Relaxed surfaces of AgTcO4 (I41/a)

Miller indices refer to the conventional cell with roughly a = 5.3 Å, c = 11.7 Å. A slab's termination, or an adsorbate's site, needn't be the most stable one. Unless it was free, the lattice is the bulk crystal's, which may come from another functional.

A (213) slab (12 Ag, 48 O and 12 Tc atoms), relaxed in r2SCAN with the first 32 atoms held:
72
Lattice="6.9009 0 0 2.0293 11.6587 0 0 0 27.4703" pbc="T T F"
O 4.371 7.402 11.388
O 4.766 10.227 11.543
Ag 7.205 10.758 11.464
O 2.192 9.136 11.669
O 6.738 2.523 11.764
O 4.164 1.432 11.89
Ag 1.725 0.901 11.969
O 4.559 4.257 12.046
O 7.27 7.05 12.176
Tc 5.176 2.703 12.474
Tc 1.725 4.504 12.978
O 6.532 0.157 13.275
O 2.342 2.951 13.406
Ag 5.176 6.306 13.483
O 2.737 5.775 13.562
O 7.064 4.684 13.688
O 6.738 9.73 13.782
O 4.164 8.639 13.909
Ag 1.725 8.108 13.987
O 4.559 11.464 14.064
O 5.241 2.599 14.195
Tc 5.176 9.91 14.492
Tc 6.597 0.053 14.997
O 6.532 7.364 15.294
O 2.342 10.158 15.425
Ag 3.146 1.855 15.501
O 0.707 1.324 15.58
O 5.034 0.232 15.706
O 4.709 5.279 15.801
O 2.135 4.188 15.927
Ag 6.597 3.657 16.006
O 2.53 7.012 16.082
O 3.516 1.883 7.053
O 3.132 11.318 7.494
O 7.285 10.907 7.93
O 1.688 3.69 8.13
Ag 5.156 10.683 8.191
O 6.356 1.798 8.258
Tc 6.65 0.127 8.44
Tc 2.993 2.63 8.472
O 4.29 3.571 9.171
O 3.709 9.125 9.252
Ag 6.704 3.734 9.495
O 2.471 1.396 9.57
O 6.222 5.979 9.761
O 1.918 6.982 9.792
O 6.664 8.746 10.003
Ag 3.733 5.551 10.144
O 2.047 11.481 10.125
Tc 7.247 7.193 10.447
Tc 3.75 8.964 10.954
O 1.639 4.592 11.26
O 5.262 9.822 16.21
Tc 3.151 5.45 16.516
Tc 6.555 7.221 17.023
O 4.854 2.933 17.345
Ag 3.168 8.863 17.327
O 7.137 5.668 17.467
O 4.983 7.432 17.679
O 7.58 8.435 17.71
O 2.4 1.36 17.9
Ag 7.098 10.681 17.975
O 3.192 5.29 18.218
O 2.611 10.843 18.3
Tc 1.879 0.126 18.998
Tc 5.123 2.629 19.03
O 5.417 0.958 19.213
Ag 1.745 3.731 19.279
O 5.212 10.724 19.34
O 6.517 3.507 19.54
O 3.769 3.096 19.977
O 1.356 0.873 20.417

A (101) slab (6 Ag, 24 O and 6 Tc atoms), relaxed in r2SCAN with the first 12 atoms held:
36
Lattice="5.2923 0 0 -2.6462 6.3735 0 0 0 27.6802" pbc="T T F"
Ag 1.323 5.495 12.035
O 2.557 1.176 12.182
O 0.604 3.152 12.518
O 3.25 4.027 12.917
Tc 1.323 1.759 13.238
O 0.089 0.579 13.49
O -0.089 5.576 14.19
Tc -1.323 4.396 14.442
O 2.042 2.128 14.763
O -0.604 3.003 15.162
O 2.735 4.979 15.498
Ag 3.969 0.66 15.646
O 2.533 3.137 7.176
Ag 3.986 1.255 7.546
O 0.871 5.369 7.494
O -1.881 6.281 8.104
Tc 1.43 3.92 8.23
O 0.068 2.882 8.494
O 2.551 1.471 9.479
Tc 1.367 0.227 9.669
O 2.178 4.276 9.745
O -0.502 5.216 10.357
O 0.057 0.764 10.667
Ag 4.023 2.906 10.82
Ag 1.27 3.249 16.86
O -0.057 5.391 17.013
O 0.502 0.939 17.323
O 3.115 1.879 17.935
Tc -1.367 5.928 18.012
O 2.741 4.684 18.201
O -0.068 3.273 19.186
Tc 3.862 2.235 19.451
O -0.765 6.247 19.576
Ag 1.306 4.9 20.134
O 4.422 0.786 20.186
O 2.76 3.018 20.504

A (123) slab (12 Ag, 48 O and 12 Tc atoms), relaxed in r2SCAN with the first 28 atoms held:
72
Lattice="6.9009 0 0 -2.0293 11.6587 0 0 0 28.0866" pbc="T T F"
Ag 0.102 4.823 11.772
O 0.719 7.321 11.936
O 2.937 0.523 12.113
Ag 3.553 3.021 12.277
O 1.114 2.608 12.62
Tc 0.102 1.219 12.782
O 3.618 7.43 12.793
O 3.086 10.554 12.773
O 5.441 1.741 13.295
O 4.909 4.865 13.275
Tc 1.524 11.076 13.286
O 0.512 9.687 13.448
Ag 4.974 9.274 13.791
O 0.719 0.113 13.955
O 0.907 4.974 14.132
Ag 1.524 7.472 14.296
O -0.916 7.059 14.639
O 3.618 0.223 14.811
O 3.086 3.347 14.792
Tc 4.974 5.671 14.8
Tc 1.524 3.869 15.305
O 3.411 6.193 15.313
O 2.88 9.317 15.294
O 0.512 2.48 15.466
Ag 4.974 2.067 15.809
O 5.59 4.565 15.973
O -1.122 9.426 16.15
Ag 1.524 0.265 16.314
O 2.325 3.184 7.14
O 5.307 2.831 7.935
O 3.577 5.232 8.527
Tc 2.446 3.926 8.64
Ag 5.791 5.378 8.61
O 0.562 1.362 8.8
O 0.89 4.558 9.08
Tc 5.864 1.852 9.205
O -0.054 7.591 9.221
O 4.835 0.448 9.348
Ag 2.404 0.412 9.813
O 2.972 2.774 9.835
O 2.985 7.697 10.103
Ag 3.502 10.103 10.403
O 1.079 9.799 10.48
O 5.835 2.833 10.636
Tc 0.09 8.39 10.716
O 5.173 6.107 10.849
O -1.465 8.982 11.196
O 0.051 0.37 11.285
Tc 3.572 6.602 11.279
O 2.573 5.199 11.41
O 3.925 11.547 16.677
O 1.575 4.718 16.801
Tc 2.925 10.144 16.807
O 1.062 7.765 16.891
O 1.324 10.639 17.238
Tc -0.494 8.357 17.371
O 2.692 2.255 17.451
O 5.419 6.948 17.606
Ag 2.995 6.643 17.683
O 3.513 9.049 17.984
O 5.555 2.313 18.252
Ag -0.778 4.676 18.274
O 3.692 4.64 18.739
Tc 2.663 3.236 18.881
O -0.35 9.156 18.865
O 0.736 0.53 19.006
O 1.064 3.725 19.286
Tc 6.08 1.162 19.447
Ag 0.706 11.368 19.477
O 2.921 11.514 19.56
O 3.22 2.257 20.152
O 6.201 1.904 20.947

A (112) slab (8 Ag, 32 O and 8 Tc atoms), relaxed in r2SCAN:
48
Lattice="6.9009 0 0 0 7.4845 0 0 0 27.2436" pbc="T T F"
O 3.546 0.855 7.115
O 6.757 0.34 7.947
O 2.005 6.117 8.355
O 6.299 5.092 8.531
Tc 3.721 1.134 8.759
Tc 0.396 6.479 8.84
O 4.741 2.538 8.958
Ag 0.197 2.741 9.037
Ag 3.891 4.876 9.061
O 2.165 1.503 9.442
O 4.401 7.227 9.537
O 1.643 4.297 10.394
O 0.336 6.891 10.528
O 4.602 4.232 11.266
O 6.738 2.449 11.465
O 4.159 1.461 11.794
Ag 1.74 0.919 11.989
Ag 5.189 6.6 11.968
Tc 5.174 2.825 12.088
Tc 1.725 4.684 12.071
O 2.738 6.075 12.246
O 0.171 5.048 12.719
O 2.367 3.315 12.901
O 6.545 0.584 13.465
O 5.228 3.158 13.779
O 2.505 0.428 14.343
O 4.7 6.179 14.524
O 2.133 5.152 14.997
Tc 6.598 0.917 15.155
Tc 3.146 6.543 15.173
Ag 3.132 2.823 15.255
Ag 6.583 4.626 15.275
O 0.712 2.281 15.449
O 5.034 1.293 15.779
O 0.269 6.994 15.978
O 4.536 4.335 16.716
O 3.229 6.93 16.849
O 0.471 4 17.706
O 2.706 2.239 17.802
Ag 4.675 1.002 18.207
Ag 0.98 6.35 18.183
O 0.131 1.204 18.285
Tc 4.476 4.747 18.403
Tc 1.15 2.608 18.485
O 5.474 6.134 18.712
O 2.867 5.11 18.889
O 5.016 3.402 19.297
O 1.326 2.887 20.129
